Relaxed structures from a DFT study of the gas-phase reaction MoOF4 + cyclo[OSiH2OSiH2] → MoO(OSiH2OSiH2F)F3; second reactant: a molecular model of a siloxane ring of two Si, surface modeled: silica

They can include metastable forms and fragments. Learned potentials proposed many of the starting structures.

A free molecule (4 F, 4 H, 1 Mo, 3 O and 2 Si atoms, singlet), relaxed in ωB97X-D3(BJ):
14
pbc="F F F"
Mo -0.312 -1.051 1.507
F 1.341 -1.813 1.764
F 0.005 -0.016 3.003
F -1.44 0.368 1.011
O -1.349 -2.187 2.063
O -0.233 -1.417 -0.309
Si -0.511 -0.632 -1.737
H -1.968 -0.475 -1.914
H 0.116 -1.419 -2.815
O 0.198 0.843 -1.67
Si 0.86 1.799 -0.54
H 2.121 2.375 -1.037
H -0.09 2.8 -0.028
F 1.262 0.826 0.702

The reactants' complex (4 F, 4 H, 1 Mo, 3 O and 2 Si atoms, singlet), relaxed in ωB97X-D3(BJ):
14
pbc="F F F"
Mo 0.243 -1.041 1.649
F 0.167 0.631 2.433
F 0.234 -2.266 0.24
F 2.019 -0.72 1.257
F -1.601 -1.011 1.527
O 0.418 -2.025 2.945
O -0.006 0.277 -0.218
Si -0.224 1.884 -0.716
H 0.966 2.715 -0.463
H -1.462 2.474 -0.176
O -0.354 1.327 -2.281
Si -0.149 -0.27 -1.825
H 1.094 -0.874 -2.332
H -1.345 -1.101 -2.039
